Relaxed structures from a DFT study of these cases:
- an O vacancy with added H near the interface of amorphous HfO2 on amorphous In3GaZn2O8
- an O vacancy near the interface of amorphous HfO2 on amorphous In3GaZn2O8

They can include metastable forms and reference structures, such as a clean host or a free molecule. Learned potentials proposed many of the starting structures, and made any amorphous part.

A periodic cell (Ga10HHf40In30O159Zn20, charge +1), relaxed in r2SCAN:
260
Lattice="11 0 0 0 11 0 0 0 26.6804" pbc="T T T"
H 8.089 1.37 0.123
O 4.373 5.676 0.303
In 1.792 9.19 0.255
O 4.138 0.189 0.591
Ga 0.835 4.095 0.731
O 3.578 8.267 0.665
O 10.463 5.468 0.907
In 9.633 1.89 0.994
Zn 4.87 1.9 1.116
O 0.347 7.813 1.149
O 6.833 10.003 1.208
O 7.047 5.339 1.403
Zn 6.872 7.421 1.577
In 9.868 9.361 1.811
O 0.875 10.269 1.834
O 1.935 5.083 1.935
O 0.525 2.669 1.951
In 3.702 6.53 2.045
In 4.795 9.65 1.977
O 8.707 7.586 2.241
O 9.213 0.276 2.439
In 1.796 1.032 2.432
Zn 5.923 4.122 2.378
In 8.872 5.293 2.374
Ga 0.741 6.461 2.414
Zn 7.228 0.406 2.455
O 6.348 2.252 2.492
O 3.505 2.234 2.575
O 9.09 3.202 2.787
O 5.329 7.703 2.797
O 2.153 7.344 3.234
O 3.133 10.452 3.199
Zn 3.014 3.926 3.356
O 4.628 5.065 3.418
O 5.774 10.739 3.645
O 10.542 5.849 3.667
Zn 4.322 0.969 3.936
In 1.645 9.189 3.893
O 10.455 9.152 3.948
Zn 7.681 2.486 3.977
In 10.941 3.537 4.027
O 0.65 1.351 4.291
O 7.865 5.625 4.251
In 9.148 7.461 4.523
In 9.935 0.138 4.554
In 5.715 6.593 4.689
O 1.831 3.982 4.842
O 8.002 0.712 4.918
O 7.199 8.094 4.977
In 6.597 9.948 5.42
O 3.473 1.404 5.555
O 7.011 3.099 5.682
O 9.742 3.678 5.684
O 3.819 6.905 5.762
Ga 8.035 4.677 5.872
O 1.872 9.152 5.944
In 1.517 1.294 6.284
In 2.585 5.266 6.309
O 6.254 5.478 6.361
O 4.728 9.723 6.449
O 10.694 0.08 6.532
O 9.829 7.956 6.457
Ga 3.408 8.426 6.707
Zn 5.453 3.578 6.895
Ga 4.216 0.437 6.963
In 7.616 1.467 6.966
Zn 0.239 9.165 6.985
O 7.514 10.396 7.231
O 5.559 1.567 7.437
O 8.739 5.35 7.474
O 0.957 5.59 7.492
O 3.777 4.188 7.555
In 10.515 4.03 7.705
O 2.668 0.361 7.915
Ga 9.092 7.116 7.882
O 0.823 2.344 7.955
O 9.063 2.335 8.104
Zn 6.439 6.028 8.166
O 2.988 8.074 8.497
In 10.292 0.587 8.586
O 7.505 7.614 8.72
O 6.337 4.035 8.796
O 0.483 9.749 8.864
Zn 1.369 6.709 9.034
In 7.014 9.717 9.118
O 10.338 7.055 9.251
Zn 2.078 2.042 9.412
Zn 5.419 1.326 9.466
In 2.585 9.918 9.517
In 4.341 4.436 9.601
O 4.92 10.402 9.597
O 7.282 1.177 9.732
O 9.052 10.048 9.749
In 8.008 3.351 9.788
O 10.023 4.263 9.813
O 5.336 6.375 9.772
O 3.972 2.433 9.908
O 2.665 5.657 10.204
Ga 10.479 8.796 10.275
O 10.435 1.242 10.526
In 3.767 7.356 10.687
O 1.255 7.939 10.727
O 2.274 0.517 10.768
Ga 9.771 5.932 10.776
In 6.985 7.077 11.043
O 6.573 9.091 11.145
O 1.642 3.02 11.191
O 7.979 5.272 11.165
In 8.552 0.581 11.281
O 9.135 7.677 11.339
In 10.606 3.071 11.639
O 3.465 9.16 11.58
Ga 5.093 10.138 11.58
O 8.492 2.706 11.793
Zn 0.738 0.389 11.875
In 3.548 1.95 11.962
O 4.053 4.093 12.07
In 2.041 4.857 12.085
O 10.802 9.694 12.076
O 5.414 0.901 12.226
O 10.863 5.277 12.164
O 5.246 6.825 12.462
In 1.357 8.347 12.789
Zn 8.083 4.258 12.914
O 8.037 10.67 13.03
In 9.121 8.794 13.125
O 10.789 1.506 13.164
Ga 4.98 5.158 13.213
O 2.286 6.504 13.41
O 2.598 0.994 13.576
O 5.174 9.854 13.644
O 6.404 4.165 13.757
O 1.212 3.907 13.927
O 10.683 7.57 13.925
Zn 5.814 8.033 13.948
O 7.669 7.648 14.001
Hf 6.358 0.407 14.197
Zn 3.371 10.37 14.347
O 9.263 4.635 14.388
Hf 0.068 5.653 14.371
Zn 9.785 0.712 14.703
Hf 1.178 2.046 14.682
O 2.246 8.776 14.702
O 4.33 5.313 14.967
O 5.223 1.944 15.055
O 8.08 0.414 15.39
Hf 3.129 6.968 15.366
O 0.483 10.94 15.376
Zn 8.307 6.723 15.523
O 10.43 2.414 15.677
Hf 5.837 3.913 15.722
O 4.896 7.979 15.667
O 1.53 5.845 15.916
O 5.838 10.749 16.14
O 2.478 2.394 16.204
O 10.035 5.986 16.245
O 7.509 2.816 16.335
O 3.115 10.734 16.3
Hf 9.276 3.893 16.38
O 6.974 5.456 16.358
Hf 1.368 9.735 16.645
Hf 4.351 1.222 16.802
O 7.669 7.955 17.025
Hf 5.833 8.936 17.18
Hf 7.813 0.933 17.301
O 4.683 3.422 17.314
O 2.525 7.827 17.313
O 10.822 8.301 17.378
O 0.146 4.109 17.581
Hf 0.65 6.43 17.662
O 9.509 10.675 17.653
Hf 2.026 3.32 17.89
O 9.25 2.064 18.246
O 8.646 4.646 18.185
O 5.951 1.272 18.258
Hf 7.088 6.011 18.326
Hf 9.058 8.802 18.331
O 5.328 7.371 18.402
O 4.529 9.89 18.535
O 7.257 10.04 18.517
O 1.313 10.663 18.468
O 3.375 1.886 18.65
O 2.211 5.168 18.723
O 0.899 2.135 19.115
Hf 10.504 0.548 19.213
Hf 3.612 8.141 19.311
Hf 5.249 2.975 19.378
Hf 10.068 3.666 19.385
O 6.023 4.785 19.356
O 10.7 5.873 19.49
O 8.362 7.168 19.47
O 1.501 7.711 19.742
Hf 2.531 0.637 20.048
O 10.033 9.452 20.024
Hf 5.974 10.72 20.042
O 6.835 2.323 20.442
Hf 1.563 5.767 20.612
O 3.662 6.585 20.63
O 4.529 1.01 20.699
O 9.811 1.931 20.687
O 8.73 4.484 20.695
O 2.77 9.68 20.727
O 5.189 9.055 20.915
O 0.667 0.168 20.982
O 0.486 4.003 21.013
O 4.305 3.632 21.088
Hf 9.349 6.326 21.1
Hf 0.758 9.063 21.198
O 7.413 10.665 21.421
O 2.315 1.891 21.699
Hf 7.544 3.386 21.886
O 0.152 6.97 21.89
Hf 0.316 2.141 22.021
Hf 4.452 5.433 22.13
O 8.118 7.612 22.066
O 6.471 5.098 22.323
O 2.325 5.573 22.493
Hf 4.141 2.112 22.602
Hf 4.032 9.072 22.57
Hf 8.318 9.515 22.656
O 2.067 8.527 22.836
O 10.321 9.415 22.865
O 8.907 5.355 23.039
O 4.266 0.015 23.105
O 6.23 2.24 23.205
O 8.915 2.555 23.233
O 4.936 7.244 23.191
O 0.421 0.775 23.639
O 4.101 4 23.577
Hf 7.264 6.519 23.703
O 0.45 3.276 23.77
Hf 1.425 6.813 23.765
O 7.22 8.61 24.144
O 8.62 10.848 24.406
Hf 9.723 4.176 24.483
Hf 7.51 1.686 24.602
O 3.203 1.858 24.568
Hf 10.712 10.26 24.744
O 4.087 9.1 24.765
O 5.818 5.672 24.945
O 0.015 5.818 24.856
O 2.882 6.249 25.007
Hf 4.005 0.067 25.205
Hf 1.121 1.93 25.198
O 0.554 8.344 25.223
O 6.158 0.251 25.317
O 8.005 3.476 25.399
O 8.479 6.288 25.424
Hf 3.872 4.239 25.55
Hf 4.603 7.276 25.542
O 1.936 10.745 25.524
Hf 7.313 9.65 25.938
O 10.742 0.697 26.22
O 10.604 3.227 26.188
Hf 10.147 7.04 26.21
O 2.182 3.452 26.303
Zn 6.775 4.653 26.309
O 5.307 3.138 26.405
O 9.303 9.088 26.358
O 6.268 7.991 26.487

A periodic cell (Ga10HHf40In30O159Zn20, charge +3), relaxed in r2SCAN:
260
Lattice="11 0 0 0 11 0 0 0 26.6804" pbc="T T T"
O 7.913 2.105 0.056
In 1.818 9.224 0.149
O 4.608 5.051 0.509
O 3.585 8.155 0.502
O 4.032 0.139 0.614
Ga 0.912 4.128 0.688
H 7.299 2.322 0.813
O 10.53 5.49 0.906
In 9.773 1.911 1.044
Zn 4.848 1.828 1.085
O 0.406 7.829 1.079
O 6.795 9.861 1.23
O 7.126 5.495 1.605
O 0.889 10.339 1.681
In 9.971 9.406 1.785
O 0.611 2.697 1.899
O 2.015 5.11 1.876
In 3.769 6.469 1.905
Zn 6.956 7.746 1.901
In 4.682 9.642 1.985
Zn 5.76 4.213 2.07
O 6.434 2.337 2.198
O 9.191 0.291 2.343
O 8.837 7.663 2.261
In 1.824 1.029 2.421
In 8.96 5.311 2.438
Ga 0.812 6.478 2.375
Zn 7.232 0.308 2.476
O 3.555 2.236 2.562
O 9.159 3.21 2.813
O 5.232 7.746 2.798
O 2.235 7.394 3.115
O 3.078 10.45 3.241
Zn 3.077 3.942 3.364
O 4.659 5.096 3.418
O 5.726 10.793 3.601
O 10.646 5.883 3.663
Zn 7.616 2.548 3.862
O 10.526 9.224 3.936
Zn 4.266 0.964 3.981
In 1.687 9.125 3.99
In 10.982 3.569 4.064
O 0.653 1.388 4.266
O 7.989 5.704 4.311
In 9.939 0.19 4.543
In 9.191 7.52 4.533
In 5.701 6.586 4.677
O 7.979 0.733 4.806
O 1.878 4.007 4.827
O 7.179 8.168 4.754
In 6.575 9.967 5.396
O 3.453 1.429 5.584
O 7.023 3.133 5.602
O 9.779 3.701 5.712
O 3.829 6.934 5.775
Ga 8.074 4.697 5.878
O 1.878 9.125 6.019
In 1.505 1.317 6.303
In 2.595 5.292 6.316
O 6.282 5.505 6.35
O 4.724 9.757 6.442
O 10.689 0.11 6.519
O 9.804 8.013 6.465
Ga 3.441 8.434 6.761
In 7.625 1.504 6.892
Zn 5.47 3.612 6.873
Ga 4.216 0.466 6.995
Zn 0.226 9.198 7.019
O 7.522 10.432 7.179
O 5.576 1.603 7.405
O 3.791 4.208 7.545
O 8.743 5.369 7.495
O 0.966 5.626 7.492
In 10.53 4.062 7.723
O 2.663 0.386 7.934
Ga 9.085 7.14 7.888
O 0.817 2.363 7.975
O 9.047 2.356 8.079
Zn 6.446 6.044 8.168
O 3.014 8.097 8.542
In 10.274 0.62 8.585
O 7.491 7.657 8.695
O 6.334 4.051 8.777
O 0.482 9.792 8.879
Zn 1.369 6.733 9.048
In 7.012 9.764 9.089
O 10.337 7.086 9.247
Zn 2.075 2.062 9.432
Zn 5.422 1.375 9.45
In 2.576 9.948 9.541
In 4.338 4.457 9.591
O 4.918 10.445 9.574
O 7.277 1.189 9.715
O 9.046 10.075 9.732
In 8.007 3.372 9.764
O 10.025 4.286 9.817
O 5.346 6.384 9.778
O 3.969 2.458 9.92
O 2.667 5.683 10.21
Ga 10.47 8.827 10.276
O 10.424 1.266 10.528
In 3.779 7.381 10.679
O 1.243 7.974 10.734
O 2.276 0.542 10.807
Ga 9.767 5.963 10.77
In 6.982 7.115 11.046
O 7.975 5.306 11.146
O 6.567 9.127 11.126
O 1.635 3.041 11.207
In 8.533 0.605 11.266
O 9.132 7.709 11.334
In 10.596 3.1 11.629
O 3.471 9.184 11.58
Ga 5.09 10.17 11.556
O 8.483 2.732 11.775
Zn 0.713 0.422 11.874
In 3.545 1.973 11.982
O 4.039 4.111 12.088
In 2.037 4.881 12.083
O 10.787 9.727 12.087
O 5.41 0.917 12.235
O 10.861 5.314 12.164
O 5.238 6.846 12.472
In 1.344 8.379 12.789
Zn 8.071 4.288 12.876
O 8.023 10.702 13.018
In 9.103 8.823 13.119
O 10.786 1.552 13.175
Ga 4.99 5.173 13.204
O 2.276 6.532 13.417
O 2.617 1.058 13.648
O 6.407 4.162 13.746
O 5.16 9.876 13.666
O 1.187 3.937 13.941
O 10.668 7.607 13.939
O 7.644 7.659 13.965
Zn 5.788 8.054 13.966
Hf 6.349 0.409 14.19
O 9.235 4.684 14.37
Hf 0.049 5.684 14.351
Zn 3.368 10.398 14.374
Zn 9.751 0.742 14.659
Hf 1.157 2.085 14.7
O 2.222 8.807 14.722
O 5.196 1.952 15.049
O 4.343 5.316 14.973
Hf 3.123 6.953 15.342
O 8.08 0.352 15.383
O 0.481 10.992 15.352
Zn 8.266 6.716 15.474
O 10.361 2.414 15.714
Hf 5.836 3.898 15.697
O 4.857 8.017 15.684
O 1.5 5.856 15.903
O 5.83 10.78 16.183
O 2.393 2.434 16.299
O 7.518 2.768 16.343
Hf 9.229 3.932 16.342
O 7.011 5.409 16.348
O 10 5.984 16.267
O 3.116 10.731 16.364
Hf 1.322 9.749 16.574
Hf 4.333 1.26 16.799
O 7.622 7.946 16.978
Hf 5.824 8.96 17.216
Hf 7.811 0.893 17.285
O 4.741 3.391 17.325
O 2.507 7.796 17.296
O 10.836 8.284 17.299
O 0.027 4.038 17.645
Hf 0.601 6.407 17.635
O 9.563 10.625 17.577
Hf 1.859 3.248 18.012
O 8.564 4.548 18.192
Hf 9.051 8.752 18.234
O 5.944 1.268 18.272
Hf 7.03 5.98 18.325
O 5.293 7.294 18.335
O 7.29 10.053 18.491
O 1.302 10.653 18.457
O 9.13 1.879 18.574
O 3.31 1.867 18.676
O 2.157 5.133 18.696
O 4.61 9.767 18.735
Hf 3.508 8.047 19.123
Hf 10.471 0.367 19.225
O 0.707 2.074 19.319
Hf 5.21 2.982 19.358
O 5.967 4.798 19.433
O 8.31 7.166 19.4
Hf 9.919 3.65 19.452
O 10.65 5.882 19.476
O 1.455 7.699 19.72
O 10.11 9.304 19.909
Hf 2.58 0.522 20.037
Hf 6.26 10.984 20.117
O 6.769 2.22 20.479
O 3.679 6.613 20.543
Hf 1.547 5.765 20.6
O 4.543 0.979 20.693
O 8.573 4.587 20.683
O 2.915 9.571 20.732
O 0.631 0.087 20.993
O 4.173 3.633 20.998
O 0.498 4.04 20.967
Hf 9.338 6.38 21.043
O 8.012 10.857 21.084
O 9.515 2.29 21.235
Hf 0.726 8.989 21.221
O 2.332 1.822 21.602
O 5.87 9.556 21.617
Hf 0.385 2.153 21.945
Hf 7.698 3.195 21.919
O 0.179 6.975 21.903
Hf 4.513 5.411 21.983
O 8.007 7.582 22.01
O 6.516 4.982 22.325
Hf 4.118 2.134 22.529
O 2.386 5.598 22.464
Hf 4.083 9.168 22.535
Hf 7.968 9.548 22.533
O 2.039 8.572 22.849
O 10.035 9.383 22.795
O 9.071 5.422 22.983
O 4.083 0.085 23.12
O 6.161 2.066 23.1
O 4.808 7.232 23.116
O 4.169 4.029 23.484
O 0.288 0.781 23.592
Hf 7.333 6.378 23.581
O 0.397 3.279 23.672
Hf 1.552 6.84 23.752
O 8.421 2.941 23.965
O 7.069 8.38 24.207
O 8.353 10.775 24.376
O 3.101 1.959 24.465
Hf 9.866 4.296 24.489
Hf 10.418 10.265 24.609
O 4.034 9.152 24.693
Hf 7.016 1.69 24.871
O 5.828 5.645 24.891
O 0.147 5.896 24.877
O 2.991 6.199 25.101
Hf 3.912 0.182 25.179
Hf 1.038 1.88 25.169
O 0.508 8.445 25.173
Hf 4.626 7.351 25.321
O 8.572 5.991 25.439
O 6.019 10.986 25.36
Hf 3.967 4.061 25.46
O 1.932 10.905 25.567
O 5.342 2.553 25.898
Hf 7.244 9.462 25.921
O 10.565 0.686 26.13
O 10.594 3.271 26.147
O 2.182 3.442 26.211
Hf 10.218 7.082 26.215
O 9.229 8.995 26.309
Zn 6.859 5.718 26.481
O 6.253 7.756 26.589

A periodic cell (Ga10HHf40In30O159Zn20, charge +3), relaxed in r2SCAN:
260
Lattice="11 0 0 0 11 0 0 0 26.6804" pbc="T T T"
O 4.43 5.615 0.241
In 1.759 9.224 0.201
O 4.026 0.166 0.617
O 3.538 8.237 0.57
Ga 0.813 4.13 0.724
In 9.501 2.01 0.934
O 10.456 5.503 0.92
O 0.333 7.834 1.095
O 6.731 9.872 1.222
Zn 4.75 1.824 1.267
O 7.002 5.439 1.611
O 0.786 10.355 1.671
In 9.865 9.439 1.769
O 0.446 2.7 1.893
O 1.941 5.105 1.908
Zn 6.879 7.769 1.864
In 3.704 6.502 1.972
In 4.615 9.651 2.011
O 9.088 0.35 2.282
O 8.75 7.661 2.258
In 1.671 1.05 2.434
Zn 5.917 4.106 2.418
In 8.872 5.349 2.426
Ga 0.738 6.488 2.387
Zn 7.129 0.343 2.466
O 6.304 2.238 2.457
O 3.396 2.231 2.629
O 9.035 3.244 2.783
O 5.197 7.751 2.833
O 2.156 7.396 3.145
O 2.978 10.466 3.218
Zn 2.986 3.956 3.391
O 4.6 5.077 3.405
O 5.649 10.746 3.627
O 10.559 5.901 3.668
O 10.443 9.238 3.917
Zn 4.191 0.94 3.997
Zn 7.638 2.497 3.961
In 10.901 3.572 4.034
In 1.608 9.14 3.995
O 0.567 1.399 4.282
O 7.894 5.69 4.305
In 9.133 7.517 4.541
In 9.877 0.183 4.562
In 5.664 6.608 4.705
O 1.787 4.012 4.849
O 7.144 8.166 4.808
O 7.931 0.705 4.854
In 6.524 9.969 5.418
O 3.402 1.42 5.606
O 6.988 3.116 5.67
O 9.716 3.696 5.69
O 3.776 6.922 5.764
Ga 8.018 4.694 5.889
O 1.828 9.117 6.016
In 1.457 1.315 6.309
In 2.55 5.278 6.334
O 6.232 5.503 6.362
O 4.671 9.746 6.449
O 10.653 0.097 6.527
O 9.776 8 6.463
Ga 3.391 8.421 6.757
Zn 5.426 3.593 6.898
Ga 4.162 0.45 7.017
In 7.574 1.483 6.973
Zn 0.189 9.187 7.033
O 7.478 10.41 7.203
O 5.521 1.582 7.426
O 8.713 5.364 7.493
O 0.922 5.623 7.5
O 3.754 4.203 7.561
In 10.495 4.054 7.714
O 2.61 0.366 7.949
Ga 9.066 7.13 7.894
O 0.79 2.365 7.977
O 9.037 2.356 8.087
Zn 6.417 6.035 8.181
O 2.982 8.079 8.536
In 10.255 0.614 8.593
O 7.474 7.636 8.707
O 6.313 4.044 8.784
O 0.448 9.782 8.884
Zn 1.351 6.728 9.054
In 6.983 9.729 9.105
O 10.319 7.081 9.251
Zn 2.057 2.043 9.429
Zn 5.4 1.347 9.474
In 4.321 4.446 9.609
In 2.543 9.918 9.554
O 4.897 10.421 9.585
O 7.264 1.203 9.699
O 9.017 10.068 9.74
In 7.99 3.38 9.779
O 10.01 4.281 9.816
O 5.328 6.375 9.793
O 3.95 2.444 9.914
O 2.649 5.678 10.211
Ga 10.448 8.82 10.284
O 10.411 1.254 10.534
In 3.766 7.364 10.708
O 1.235 7.982 10.728
O 2.265 0.526 10.803
Ga 9.76 5.954 10.775
In 6.973 7.098 11.058
O 6.547 9.107 11.134
O 1.629 3.029 11.203
O 7.969 5.293 11.155
In 8.511 0.603 11.261
O 9.121 7.698 11.341
In 10.591 3.088 11.627
O 3.454 9.17 11.596
Ga 5.075 10.153 11.573
O 8.476 2.721 11.782
Zn 0.708 0.41 11.874
In 3.543 1.96 11.974
O 4.046 4.105 12.07
In 2.036 4.869 12.083
O 10.781 9.718 12.089
O 5.413 0.908 12.223
O 10.858 5.301 12.161
O 5.241 6.843 12.479
In 1.353 8.379 12.791
Zn 8.081 4.277 12.893
O 8.01 10.684 13.005
In 9.11 8.818 13.125
O 10.797 1.539 13.174
Ga 4.984 5.167 13.202
O 2.308 6.536 13.391
O 2.626 1.031 13.626
O 6.407 4.166 13.741
O 5.167 9.868 13.659
O 1.214 3.937 13.933
O 10.679 7.594 13.927
O 7.658 7.659 13.98
Zn 5.804 8.049 13.97
Hf 6.37 0.397 14.184
Hf 0.059 5.673 14.346
O 9.254 4.664 14.374
Zn 3.374 10.387 14.378
Zn 9.796 0.738 14.688
Hf 1.183 2.078 14.684
O 2.236 8.801 14.721
O 5.234 1.948 15.042
O 4.354 5.317 14.972
Hf 3.146 6.969 15.332
O 8.116 0.34 15.378
O 0.519 10.998 15.387
Zn 8.304 6.729 15.485
O 10.41 2.429 15.692
Hf 5.857 3.902 15.693
O 4.893 8.007 15.695
O 1.532 5.866 15.883
O 2.481 2.4 16.233
O 10.028 5.985 16.247
O 5.859 10.759 16.163
O 7.533 2.777 16.312
O 7.046 5.407 16.342
Hf 9.257 3.916 16.355
O 3.158 10.711 16.369
Hf 1.354 9.756 16.628
Hf 4.374 1.241 16.78
O 7.677 7.95 17.002
Hf 5.871 8.953 17.217
Hf 7.857 0.903 17.272
O 4.732 3.418 17.322
O 2.542 7.802 17.297
O 10.858 8.281 17.318
O 0.135 4.092 17.587
Hf 0.629 6.392 17.613
O 9.601 10.662 17.648
Hf 1.99 3.273 17.924
O 5.986 1.274 18.248
O 8.652 4.595 18.205
Hf 7.095 5.984 18.306
Hf 9.104 8.786 18.274
O 9.208 1.989 18.373
O 5.341 7.292 18.351
O 7.318 10.057 18.488
O 1.376 10.6 18.509
O 3.39 1.864 18.66
O 2.226 5.155 18.686
O 4.651 9.774 18.734
O 0.848 2.083 19.129
Hf 3.554 8.046 19.125
Hf 10.487 0.486 19.301
Hf 5.25 2.962 19.344
Hf 10.063 3.628 19.389
O 6.109 4.732 19.411
O 8.382 7.146 19.406
O 10.712 5.863 19.481
O 1.505 7.699 19.727
Hf 2.65 0.507 20.014
O 10.141 9.341 19.957
Hf 6.28 10.963 20.113
O 6.829 2.179 20.451
O 3.723 6.595 20.548
Hf 1.586 5.758 20.565
O 4.597 0.987 20.715
O 2.999 9.55 20.744
O 9.848 1.961 20.816
O 8.769 4.46 20.757
O 0.771 0.095 20.992
O 0.57 4.005 20.964
Hf 9.376 6.344 21.045
O 4.321 3.63 21.057
O 8.035 10.858 21.074
Hf 0.794 9.018 21.184
O 2.398 1.859 21.59
O 5.899 9.551 21.618
Hf 0.467 2.152 21.948
Hf 7.53 3.329 21.864
O 0.186 6.975 21.885
O 8.025 7.578 21.949
Hf 4.466 5.442 22.049
O 6.499 5.042 22.291
O 2.372 5.616 22.445
Hf 8.089 9.508 22.47
Hf 4.149 2.127 22.585
Hf 4.143 9.155 22.565
O 10.144 9.384 22.796
O 2.067 8.593 22.865
O 9.026 5.502 23.022
O 4.898 7.237 23.144
O 4.113 0.082 23.152
O 6.19 2.163 23.171
O 8.68 2.822 23.533
O 4.108 4.028 23.535
O 0.372 0.804 23.586
Hf 7.295 6.462 23.593
O 0.45 3.309 23.701
Hf 1.457 6.872 23.695
O 7.192 8.456 24.164
O 8.478 10.762 24.3
Hf 9.85 4.288 24.443
Hf 7.446 1.503 24.609
O 3.171 1.945 24.592
Hf 10.584 10.258 24.601
O 4.103 9.127 24.745
O 5.833 5.639 24.859
O 0.083 5.897 24.861
O 2.897 6.208 24.978
Hf 3.922 0.122 25.217
Hf 1.033 1.916 25.194
O 0.503 8.412 25.188
O 6.081 0.125 25.346
Hf 4.566 7.276 25.445
Hf 3.823 4.231 25.483
O 8.522 5.989 25.464
O 1.864 10.846 25.528
Hf 7.213 9.49 25.915
O 10.499 0.745 26.08
O 10.542 3.306 26.127
Hf 10.158 7.075 26.214
O 7.832 2.375 26.312
O 2.117 3.49 26.253
O 9.195 9.015 26.32
O 5.214 2.959 26.406
H 6.207 2.924 26.457
Zn 6.809 5.647 26.481
O 6.287 7.776 26.544
